Relaxed structures from a DFT study of gaseous Ti(NHMe)4; name: tetrakis(methylamido)titanium

They can include metastable forms and fragments. An ion may have rearranged or come apart. Learned potentials proposed many of the starting structures.

The neutral form of Ti(NHMe)4 (4 C, 16 H, 4 N and 1 Ti atoms, singlet), relaxed in ωB97X-D3(BJ):
25
pbc="F F F"
Ti 0.379 0.098 -0.215
C 1.542 -2.054 1.487
N 1.453 -0.641 1.157
H 1.191 -2.273 2.513
H 0.91 -2.633 0.795
H 2.573 -2.445 1.394
H 1.982 -0.057 1.791
C -2.062 -1.125 0.948
N -1.264 -0.862 -0.237
H -1.527 -0.763 1.842
H -2.245 -2.205 1.103
H -3.044 -0.616 0.927
H -1.67 -1.258 -1.074
C 0.597 0.443 -3.075
N 1.255 -0.059 -1.879
H 0.389 -0.353 -3.813
H 1.181 1.234 -3.582
H -0.374 0.891 -2.802
H 2.158 -0.475 -2.057
C -0.854 2.531 1.043
N 0.147 1.941 0.172
H -1.436 1.735 1.534
H -1.576 3.165 0.495
H -0.406 3.146 1.845
H 0.7 2.637 -0.312

The cation of Ti(NHMe)4 (4 C, 16 H, 4 N and 1 Ti atoms, charge +1, doublet), relaxed in ωB97X-D3(BJ):
25
pbc="F F F"
Ti 0.357 0.111 -0.13
C 2.219 -1.652 1.244
N 1.303 -0.516 1.338
H 1.945 -2.45 1.953
H 2.18 -2.084 0.23
H 3.26 -1.349 1.439
H 1.291 -0.104 2.265
C -2.552 -1.012 0.548
N -1.288 -1.205 -0.099
H -2.591 -0.044 1.061
H -2.746 -1.835 1.261
H -3.363 -1.061 -0.206
H -1.237 -2.12 -0.549
C 0.725 0.502 -2.969
N 1.165 -0.201 -1.762
H 0.437 -0.204 -3.764
H 1.508 1.172 -3.357
H -0.161 1.118 -2.742
H 1.969 -0.797 -1.928
C -0.801 2.274 1.406
N -0.386 1.791 0.089
H -0.671 1.476 2.157
H -1.864 2.565 1.416
H -0.199 3.136 1.734
H -0.499 2.491 -0.636

The anion of Ti(NHMe)4 (4 C, 16 H, 4 N and 1 Ti atoms, charge -1, doublet), relaxed in ωB97X-D3(BJ):
25
pbc="F F F"
Ti 0 0.001 0
C 0.761 -2.246 -1.971
N -0.216 -1.283 -1.514
H 1.747 -1.998 -1.54
H 0.897 -2.259 -3.077
H 0.544 -3.298 -1.671
H -1.132 -1.49 -1.897
C 2.612 1 -1.302
N 1.878 0.67 -0.1
H 2.713 2.093 -1.493
H 2.087 0.578 -2.177
H 3.645 0.582 -1.325
H 2.343 1.047 0.72
C -1.912 2.294 0.77
N -1.445 1.358 -0.229
H -1.54 1.983 1.763
H -3.022 2.346 0.853
H -1.561 3.341 0.618
H -1.772 1.625 -1.152
C -1.462 -1.048 2.504
N -0.214 -0.742 1.84
H -2.294 -0.567 1.958
H -1.517 -0.673 3.552
H -1.704 -2.135 2.548
H 0.565 -1.177 2.322
